Relaxed structures: P-1 HfZrO4(001) [baddeleyite (001)] on Fm-3m SrO(100)

1 cell of HfZrO4(001) on 2 of SrO(100), with [010] along [001]; the film is strained by +0.6% and −0.9% in the plane and +0.0% along its normal. The learned potential PET-MAD placed the film on the substrate, for up to three pairs of terminations. DFT then relaxed up to 6 Å on each side of the interface, with the rest of the substrate held and the rest of the film rigid, and the same atoms of each slab alone.

The interface (8 Hf, 46 O, 14 Sr and 8 Zr atoms), relaxed in r2SCAN+rVV10:
76
Lattice="3.6408 3.6408 0 -3.6408 3.6408 0 0 0 51.2" pbc="T T F"
Sr 0 0 6.712
Sr 0 3.641 6.712
O -1.822 5.457 6.783
O 1.819 5.457 6.783
O -0.001 0.001 9.263
Sr -1.82 1.822 9.262
Sr 1.821 1.822 9.262
O -0.001 3.642 9.263
Sr 0 0 11.844
O -1.82 1.82 11.844
O 1.82 1.82 11.844
Sr 0 3.641 11.844
O 0 0 14.418
Sr -1.82 1.82 14.418
Sr 1.82 1.82 14.418
O 0 3.641 14.418
Sr 0 0 16.992
O -1.82 1.82 16.992
O 1.82 1.82 16.992
Sr 0 3.641 16.992
Sr -1.816 5.452 19.523
Sr -1.819 1.831 19.563
O 0.018 3.635 19.572
O 3.618 3.65 19.568
O -1.894 1.926 21.897
Sr -3.631 3.644 22.169
Sr 0.06 3.645 22.317
O -1.892 5.324 22.713
O 2.178 3.825 24.091
O -0.992 3.475 24.559
Zr -1.624 5.515 24.81
Hf -1.489 1.718 25.358
O 0.205 5.758 25.571
O 0.47 1.328 26.144
O 1.89 3.472 26.604
O -1.531 2.676 27.261
Hf 0.115 6.824 27.507
Zr 0.374 2.948 27.923
O -0.095 4.931 28.209
O 0.71 1.03 28.88
O 2.254 3.261 29.165
O -0.578 3.005 29.861
Zr -1.057 4.997 30.127
Hf -0.82 1.107 30.561
O 0.847 5.238 30.831
O -2.567 4.42 31.541
O 2.51 2.912 31.753
O -0.904 2.093 32.463
Hf 0.763 6.228 32.733
Zr 0.999 2.338 33.167
O 0.52 4.33 33.434
O -2.302 4.058 34.152
O -0.779 6.311 34.367
O 0.044 2.399 35.084
Zr -0.436 4.392 35.35
Hf -0.198 0.501 35.784
O 1.468 4.632 36.054
O -1.945 3.814 36.764
O -0.51 5.947 36.976
O -0.282 1.487 37.686
Hf 1.384 5.622 37.956
Zr 1.621 1.732 38.39
O 1.142 3.724 38.658
O -1.709 3.467 39.35
O -0.159 5.681 39.66
O 0.584 1.786 40.252
Zr 0.202 3.775 40.614
Hf -3.215 3.555 41.004
O 2.069 3.954 41.383
O -1.361 3.297 41.913
O 0.162 5.362 42.416
O 0.365 1.146 42.82
Hf 2.074 5.031 43.304
Zr -1.483 4.859 43.594
O 1.924 3.216 44.15
O -1.508 3.065 44.485

The strained slab of P-1 HfZrO4(001) [baddeleyite (001)] alone (8 Hf, 32 O and 8 Zr atoms), relaxed in r2SCAN+rVV10:
48
Lattice="3.6408 3.6408 0 -3.6408 3.6408 0 0 0 33.6" pbc="T T F"
O 2.075 3.681 6.578
O -1.345 3.518 6.927
Zr -1.592 5.529 7.461
Hf -1.508 1.709 7.758
O 0.202 5.591 8.233
O 0.402 1.368 8.645
O 1.925 3.426 9.145
O -1.507 2.768 9.687
Hf 0.14 6.819 10.054
Zr 0.363 2.961 10.447
O -0.022 4.947 10.801
O 0.727 1.051 11.398
O 2.274 3.268 11.706
O -0.577 3.01 12.402
Zr -1.057 5.002 12.668
Hf -0.82 1.111 13.102
O 0.847 5.243 13.372
O -2.566 4.425 14.082
O 2.51 2.917 14.294
O -0.904 2.098 15.004
Hf 0.763 6.233 15.274
Zr 0.999 2.343 15.708
O 0.521 4.335 15.975
O -2.302 4.063 16.693
O -0.779 6.315 16.908
O 0.044 2.404 17.625
Zr -0.436 4.396 17.891
Hf -0.198 0.506 18.325
O 1.468 4.637 18.595
O -1.945 3.819 19.305
O -0.51 5.952 19.517
O -0.282 1.492 20.227
Hf 1.384 5.627 20.497
Zr 1.621 1.737 20.931
O 1.142 3.729 21.199
O -1.709 3.472 21.891
O -0.159 5.686 22.201
O 0.584 1.791 22.793
Zr 0.203 3.779 23.155
Hf -3.215 3.56 23.545
O 2.069 3.959 23.924
O -1.361 3.302 24.454
O 0.162 5.367 24.957
O 0.365 1.151 25.361
Hf 2.074 5.036 25.845
Zr -1.483 4.863 26.135
O 1.924 3.221 26.691
O -1.508 3.069 27.026

The interface (8 Hf, 46 O, 14 Sr and 8 Zr atoms), relaxed in r2SCAN+rVV10:
76
Lattice="3.6408 3.6408 0 -3.6408 3.6408 0 0 0 51.2" pbc="T T F"
Sr 0 0 6.72
Sr 0 3.641 6.72
O -1.822 5.457 6.791
O 1.819 5.457 6.791
O -0.001 0.001 9.271
Sr -1.82 1.822 9.27
Sr 1.821 1.822 9.27
O -0.001 3.642 9.271
Sr 0 0 11.851
O -1.82 1.82 11.851
O 1.82 1.82 11.851
Sr 0 3.641 11.851
O 0 0 14.426
Sr -1.82 1.82 14.426
Sr 1.82 1.82 14.426
O 0 3.641 14.426
Sr 0 0 17
O -1.82 1.82 17
O 1.82 1.82 17
Sr 0 3.641 17
Sr -1.81 1.816 19.532
Sr 1.811 1.817 19.572
O -0.006 3.663 19.575
O 0.005 7.263 19.579
O 1.716 1.884 21.911
Sr 0.003 3.626 22.173
Sr -0.004 7.219 22.316
O -1.676 1.908 22.715
O -0.158 5.119 24.077
O 0.133 1.004 24.546
Hf 1.773 5.267 24.805
Zr -1.721 5.13 25.31
O 1.528 3.445 25.546
O -1.328 3.158 26.105
O 0.193 5.407 26.587
O 0.984 1.513 27.244
Zr 0.474 3.524 27.489
Hf -2.945 3.265 27.913
O 2.372 3.738 28.199
O -1.043 2.926 28.86
O 0.402 5.048 29.147
O -3.016 4.234 29.834
Hf 2.291 4.729 30.104
Zr -1.113 4.479 30.538
O 2.049 2.83 30.806
O -0.773 2.558 31.523
O 0.75 4.811 31.738
O -2.068 4.541 32.455
Zr 1.093 2.892 32.721
Hf -2.31 2.642 33.155
O 2.997 3.133 33.425
O -0.416 2.315 34.135
O 1.019 4.448 34.347
O -2.394 3.629 35.057
Hf 2.913 4.123 35.327
Zr -0.491 3.873 35.761
O -0.97 5.865 36.029
O -0.152 1.953 36.746
O 1.371 4.205 36.961
O -1.447 3.935 37.678
Zr 1.714 2.287 37.945
Hf -1.689 2.037 38.378
O -0.023 6.168 38.649
O 0.2 1.741 39.329
O 1.667 3.853 39.643
O -1.758 3.112 40.223
Hf -0.09 7.136 40.591
Zr 0.113 3.28 40.983
O -0.26 5.285 41.376
O 0.357 1.409 41.889
O 1.981 3.532 42.411
O -1.122 3.33 42.805
Zr -1.327 5.263 43.338
Hf -1.167 1.532 43.551
O 0.51 5.373 44.157
O 0.602 1.54 44.472

The strained slab of P-1 HfZrO4(001) [baddeleyite (001)] alone (8 Hf, 32 O and 8 Zr atoms), relaxed in r2SCAN+rVV10:
48
Lattice="3.6408 3.6408 0 -3.6408 3.6408 0 0 0 33.6" pbc="T T F"
O -0.008 5.23 6.569
O 0.089 1.379 6.912
Hf 1.748 5.239 7.495
Zr -1.716 5.15 7.71
O 1.713 3.442 8.232
O -1.369 3.239 8.637
O 0.252 5.368 9.146
O 0.875 1.488 9.682
Zr 0.481 3.49 10.057
Hf -2.954 3.276 10.457
O 2.359 3.663 10.81
O -1.064 2.91 11.401
O 0.398 5.027 11.708
O -3.018 4.235 12.394
Hf 2.289 4.729 12.664
Zr -1.115 4.48 13.098
O 2.047 2.831 13.365
O -0.776 2.559 14.083
O 0.748 4.812 14.297
O -2.07 4.542 15.015
Zr 1.091 2.893 15.281
Hf -2.312 2.643 15.715
O 2.994 3.134 15.985
O -0.419 2.316 16.695
O 1.017 4.449 16.907
O -2.397 3.63 17.617
Hf 2.911 4.124 17.887
Zr -0.494 3.874 18.321
O -0.972 5.866 18.589
O -0.154 1.954 19.306
O 1.369 4.207 19.521
O -1.449 3.936 20.238
Zr 1.712 2.288 20.505
Hf -1.691 2.038 20.938
O -0.025 6.169 21.209
O 0.198 1.742 21.889
O 1.665 3.854 22.203
O -1.76 3.113 22.783
Hf -0.092 7.137 23.151
Zr 0.111 3.281 23.543
O -0.262 5.286 23.936
O 0.355 1.41 24.449
O 1.979 3.533 24.971
O -1.124 3.332 25.365
Zr -1.329 5.264 25.898
Hf -1.169 1.534 26.111
O 0.508 5.374 26.717
O 0.599 1.541 27.032
